Relaxed structures: P63/mmc K3As(0001) on R-3c Al2O3(0001)

3 cells of K3As(0001) on 4 of Al2O3(0001), with [01-10] along [1-210]; the film is strained by −4.7% and −4.7% in the plane and +1.6% along its normal. The learned potential PET-MAD placed the film on the substrate, for up to three pairs of terminations. DFT then relaxed up to 6 Å on each side of the interface, with the rest of the substrate held and the rest of the film rigid, and the same atoms of each slab alone.

The interface (64 Al, 15 As, 45 K and 96 O atoms), relaxed in r2SCAN+rVV10:
220
Lattice="9.4981 0 0 -4.7491 8.2256 0 0 0 56" pbc="T T F"
Al 0.001 2.742 7.08
Al 4.75 2.742 7.08
Al -2.374 6.855 7.08
Al 2.375 6.855 7.08
O 3.249 0.062 7.272
O 7.998 0.062 7.272
O 0.804 1.268 7.273
O 5.553 1.268 7.273
O 3.071 2.781 7.272
O 7.82 2.781 7.272
O 0.875 4.175 7.272
O 5.624 4.175 7.272
O -1.571 5.381 7.273
O 3.178 5.381 7.273
O 0.697 6.894 7.272
O 5.446 6.894 7.272
Al 2.375 1.37 8.155
Al 7.124 1.37 8.155
Al 0 5.483 8.155
Al 4.749 5.483 8.155
Al 0 0 8.418
Al 4.749 0 8.418
Al -2.374 4.112 8.418
Al 2.375 4.112 8.418
O 1.637 0.089 9.419
O 6.386 0.089 9.419
O 3.853 1.371 9.42
O 8.602 1.371 9.42
O 1.634 2.649 9.419
O 6.383 2.649 9.419
O -0.737 4.202 9.419
O 4.012 4.202 9.419
O 1.478 5.484 9.42
O 6.227 5.484 9.42
O -0.74 6.762 9.419
O 4.009 6.762 9.419
Al 0 2.741 10.294
Al 4.749 2.741 10.294
Al -2.375 6.854 10.294
Al 2.375 6.854 10.294
Al 2.374 1.371 10.751
Al 7.123 1.371 10.751
Al 0 5.484 10.751
Al 4.749 5.484 10.751
O 0.727 1.482 11.596
O 5.476 1.482 11.596
O -1.454 2.742 11.596
O 3.295 2.742 11.596
O 0.727 4.001 11.596
O 5.476 4.001 11.596
O -1.647 5.595 11.596
O 3.102 5.595 11.596
O -3.829 6.855 11.596
O 0.92 6.855 11.596
O -1.647 8.114 11.596
O 3.102 8.114 11.596
Al 0 0 12.434
Al 4.749 0 12.434
Al -2.375 4.113 12.434
Al 2.375 4.113 12.434
Al 0 2.742 12.917
Al 4.749 2.742 12.917
Al -2.375 6.855 12.917
Al 2.374 6.855 12.917
O 1.454 0 13.755
O 6.203 0 13.755
O -0.727 1.26 13.755
O 4.022 1.26 13.755
O 1.647 2.853 13.755
O 6.396 2.853 13.755
O -0.92 4.113 13.755
O 3.829 4.113 13.755
O -3.102 5.372 13.755
O 1.647 5.372 13.755
O -0.727 6.966 13.755
O 4.022 6.966 13.755
Al 2.374 1.371 14.593
Al 7.124 1.371 14.593
Al 0 5.484 14.593
Al 4.749 5.484 14.593
Al 0 0 15.076
Al 4.749 0 15.076
Al -2.375 4.113 15.076
Al 2.375 4.113 15.076
O 3.102 0.111 15.914
O 7.851 0.111 15.914
O 0.92 1.371 15.914
O 5.669 1.371 15.914
O 3.102 2.631 15.914
O 7.851 2.631 15.914
O 0.727 4.224 15.914
O 5.476 4.224 15.914
O -1.454 5.484 15.914
O 3.295 5.484 15.914
O 0.727 6.743 15.914
O 5.476 6.743 15.914
Al 0 2.742 16.752
Al 4.749 2.742 16.752
Al -2.375 6.855 16.752
Al 2.374 6.855 16.752
Al 2.374 1.371 17.234
Al 7.124 1.371 17.234
Al 0 5.484 17.234
Al 4.749 5.484 17.234
O -0.727 1.482 18.073
O 4.022 1.482 18.073
O 1.454 2.742 18.073
O 6.203 2.742 18.073
O -0.727 4.001 18.073
O 4.022 4.001 18.073
O -3.102 5.595 18.073
O 1.647 5.595 18.073
O -0.92 6.855 18.073
O 3.829 6.855 18.073
O -3.102 8.114 18.073
O 1.647 8.114 18.073
Al 0.009 0.029 18.941
Al 2.353 4.092 18.938
Al 4.776 0.026 18.978
Al 7.101 4.08 18.951
Al 2.376 6.85 19.26
Al -2.359 6.853 19.271
Al -0.004 2.748 19.44
Al 4.734 2.756 19.436
O 0.732 1.252 20.235
O 5.457 1.269 20.246
O 3.072 2.846 20.247
O 0.896 4.126 20.243
O 5.665 4.133 20.233
O 7.831 2.869 20.254
O 3.097 5.475 20.276
O -3.891 6.93 20.303
O 0.843 6.938 20.301
O -1.505 8.174 20.343
O 3.25 8.168 20.262
O -1.637 5.487 20.36
Al 7.088 1.437 21.31
Al 4.768 5.43 21.293
Al 2.375 1.445 21.389
Al 0.007 5.413 21.394
Al 0.012 0.066 21.55
Al 2.342 4.061 21.551
Al 7.14 4.053 21.636
Al 4.742 0.094 21.654
Al -2.341 6.85 21.796
Al 2.371 6.852 21.779
O 6.364 0.079 22.342
O 3.926 4.218 22.347
O 4.026 6.83 22.305
O 1.607 0.066 22.402
O 8.605 1.343 22.352
O 1.537 5.45 22.358
O 6.29 5.454 22.405
O -0.713 6.83 22.404
O 3.927 1.448 22.496
O 1.602 2.711 22.459
O 6.342 2.703 22.457
O -0.763 4.099 22.503
Al -0.008 2.575 23.221
Al 4.741 2.947 23.216
K 5.219 6.767 24.442
K 6.708 0.895 24.654
K 1.911 4.705 24.704
K 3.057 0.778 24.917
K -1.592 4.802 24.967
As 0.037 1.904 25.684
As 4.777 3.618 25.671
As 0.458 6.908 26.732
K 3.559 6.982 27.198
K 6.354 1.709 27.757
K 1.656 3.868 27.768
K -2.41 6.934 28.018
K 0.345 1.427 29.84
K 5.094 4.169 29.84
K 0.345 6.911 29.84
K 3.51 1.431 31.557
As 6.678 1.432 31.56
K -1.239 4.172 31.557
As 1.929 4.174 31.56
As -2.82 6.916 31.56
K 3.51 6.914 31.557
K 0.343 1.43 33.277
K 5.092 4.172 33.277
K 0.343 6.914 33.277
K 6.673 1.429 35.006
K 1.924 4.171 35.006
K -2.825 6.913 35.006
As 0.342 1.43 36.726
K 3.507 1.429 36.724
K -1.242 4.171 36.724
As 5.091 4.172 36.726
As 0.342 6.914 36.726
K 3.507 6.913 36.724
K 6.674 1.428 38.444
K 1.925 4.17 38.444
K -2.824 6.912 38.444
K 0.345 1.427 40.175
K 5.094 4.169 40.175
K 0.345 6.911 40.175
K 3.51 1.431 41.893
As 6.678 1.432 41.895
K -1.239 4.172 41.893
As 1.929 4.174 41.895
As -2.82 6.916 41.895
K 3.51 6.914 41.893
K 0.343 1.43 43.613
K 5.092 4.172 43.613
K 0.343 6.914 43.613
K 6.673 1.428 45.375
K 1.924 4.17 45.375
K -2.826 6.912 45.375
As 0.339 1.425 47.094
K 3.51 1.427 47.108
K -1.239 4.169 47.108
As 5.088 4.167 47.094
As 0.339 6.908 47.094
K 3.51 6.91 47.108
K 6.674 1.426 48.917
K 1.925 4.168 48.917
K -2.824 6.91 48.917

The strained slab of P63/mmc K3As(0001) alone (15 As and 45 K atoms), relaxed in r2SCAN+rVV10:
60
Lattice="9.4981 0 0 -4.7491 8.2256 0 0 0 38.4" pbc="T T F"
K 6.892 0.941 7.042
K 2.148 4.677 7.037
K -3.48 6.913 7.031
K 3.439 1.425 8.271
K -1.304 4.174 8.29
As 0.231 1.355 8.86
As 4.981 4.239 8.858
As 0.354 6.915 8.865
K 3.435 6.91 9.839
K 6.467 1.644 10.461
K 1.726 3.945 10.461
K -2.651 6.914 10.456
K 0.272 1.428 12.292
K 5.021 4.17 12.292
K 0.272 6.911 12.292
K 3.437 1.431 14.009
As 6.606 1.433 14.012
K -1.312 4.173 14.009
As 1.856 4.175 14.012
As -2.893 6.917 14.012
K 3.437 6.915 14.009
K 0.27 1.431 15.729
K 5.019 4.172 15.729
K 0.27 6.914 15.729
K 6.601 1.43 17.458
K 1.852 4.172 17.458
K -2.898 6.914 17.458
As 0.269 1.431 19.178
K 3.435 1.429 19.176
K -1.315 4.171 19.176
As 5.018 4.173 19.178
As 0.269 6.914 19.178
K 3.434 6.913 19.176
K 6.601 1.429 20.896
K 1.852 4.171 20.896
K -2.897 6.912 20.896
K 0.272 1.428 22.627
K 5.021 4.17 22.627
K 0.272 6.911 22.627
K 3.437 1.431 24.345
As 6.606 1.433 24.348
K -1.312 4.173 24.345
As 1.856 4.175 24.348
As -2.893 6.917 24.348
K 3.437 6.915 24.345
K 0.27 1.431 26.065
K 5.019 4.172 26.065
K 0.27 6.914 26.065
K 6.6 1.429 27.827
K 1.851 4.17 27.827
K -2.898 6.912 27.827
As 0.266 1.425 29.546
As 5.015 4.167 29.546
As 0.266 6.909 29.546
K 3.437 1.427 29.56
K -1.312 4.169 29.56
K 3.437 6.911 29.56
K 6.601 1.427 31.369
K 1.852 4.169 31.369
K -2.897 6.91 31.369
